Relaxed point defects in WMo (Fd-3m)

Each is one defect in a periodic cell, named by the atoms that it adds and removes. Nearby atoms may have rearranged, and its site needn't be the most stable one. Unless it was free, the lattice is the bulk crystal's, which may come from another functional.

Sn in place of one W atom (Mo32SnW31), relaxed in r2SCAN:
64
Lattice="-6.3201 -6.3201 6.3201 -6.3201 6.3201 6.3201 -6.3201 6.3201 -6.3201" pbc="T T T"
Mo -7.138 5.501 -3.917
W -5.524 3.943 -2.359
Mo -8.683 3.955 -2.371
W -8.696 7.115 -2.359
W -10.226 2.413 -0.829
Mo -7.098 2.375 -0.791
W -3.95 2.372 -0.789
Mo -10.264 5.54 -0.791
W -7.106 5.532 -0.785
W -10.266 8.689 -0.789
Sn -11.847 0.792 0.791
Mo -8.697 0.792 0.791
W -5.526 0.792 0.792
Mo -2.355 0.792 0.791
Mo -11.846 3.941 0.791
W -8.677 3.962 0.789
Mo -5.527 3.952 0.791
W -11.846 7.112 0.792
Mo -8.686 7.112 0.791
Mo -11.846 10.283 0.791
W -10.226 -0.828 2.412
Mo -7.098 -0.79 2.374
W -3.95 -0.788 2.372
W -13.467 2.412 2.412
Mo -10.235 2.403 2.403
W -7.103 2.372 2.372
Mo -3.954 2.375 2.374
Mo -13.429 5.54 2.374
W -10.266 5.536 2.372
Mo -7.109 5.53 2.364
W -13.426 8.689 2.372
Mo -10.264 8.684 2.374
W -5.524 -2.358 3.942
Mo -11.846 0.792 3.941
W -5.528 3.943 3.942
Mo -8.688 3.95 3.949
W -14.997 7.115 3.942
W -8.696 7.11 3.942
Mo -8.683 -2.371 3.954
W -8.677 0.79 3.961
Mo -5.527 0.792 3.952
Mo -15.009 3.955 3.954
W -11.848 3.962 3.961
Mo -11.847 7.112 3.952
Mo -7.138 -3.916 5.5
Mo -10.264 -0.79 5.539
W -7.106 -0.784 5.531
Mo -13.429 2.375 5.539
W -10.266 2.372 5.535
Mo -7.109 2.364 5.529
Mo -16.555 5.501 5.5
W -13.423 5.532 5.531
Mo -10.274 5.53 5.529
W -7.146 5.492 5.491
W -8.696 -2.359 7.114
W -11.846 0.792 7.112
Mo -8.686 0.792 7.111
W -14.997 3.943 7.114
W -8.696 3.943 7.109
Mo -11.847 3.952 7.111
W -10.266 -0.788 8.688
W -13.426 2.372 8.688
Mo -10.263 2.375 8.684
Mo -11.846 0.792 10.282

Sn in place of one Mo atom (Mo31SnW32), relaxed in r2SCAN:
64
Lattice="-6.3201 -6.3201 6.3201 -6.3201 6.3201 6.3201 -6.3201 6.3201 -6.3201" pbc="T T T"
Mo -7.121 5.519 -3.953
W -5.529 3.945 -2.371
Mo -8.688 3.952 -2.379
W -8.695 7.112 -2.371
W -10.27 2.37 -0.774
Mo -7.099 2.373 -0.801
W -3.95 2.37 -0.79
Mo -10.267 5.541 -0.801
W -7.106 5.534 -0.794
W -10.27 8.69 -0.79
W -11.89 0.751 0.751
Mo -8.658 0.758 0.758
W -5.525 0.791 0.791
Mo -2.379 0.788 0.788
Mo -11.882 3.982 0.758
W -8.651 3.99 0.751
Mo -5.521 3.952 0.788
W -11.849 7.115 0.791
Mo -8.688 7.119 0.788
Mo -11.852 10.261 0.788
W -10.27 -0.774 2.37
Mo -7.099 -0.801 2.373
W -3.95 -0.79 2.37
W -13.414 2.37 2.37
Sn -10.27 2.37 2.37
W -7.126 2.37 2.37
Mo -3.95 2.37 2.37
Mo -13.441 5.541 2.373
W -10.27 5.514 2.37
Mo -7.099 5.541 2.367
W -13.43 8.69 2.37
Mo -10.27 8.69 2.37
W -5.529 -2.371 3.945
W -5.525 3.949 3.949
W -15.012 7.112 3.945
W -8.692 7.115 3.949
Mo -8.688 -2.379 3.952
Mo -11.882 0.758 3.982
W -8.651 0.751 3.99
Mo -5.521 0.788 3.952
Mo -15.019 3.952 3.952
W -11.89 3.99 3.99
Mo -8.658 3.982 3.982
Mo -11.852 7.119 3.952
Mo -7.121 -3.953 5.519
Mo -10.267 -0.801 5.541
W -7.106 -0.794 5.534
Mo -13.441 2.373 5.541
W -10.27 2.37 5.514
Mo -7.099 2.367 5.541
Mo -16.593 5.519 5.519
W -13.434 5.534 5.534
Mo -10.273 5.541 5.541
W -7.114 5.526 5.526
W -8.695 -2.371 7.112
W -11.849 0.791 7.115
Mo -8.688 0.788 7.119
W -15.012 3.945 7.112
W -8.692 3.949 7.115
Mo -11.852 3.952 7.119
W -10.27 -0.79 8.69
W -13.43 2.37 8.69
Mo -10.27 2.37 8.69
Mo -11.852 0.788 10.261
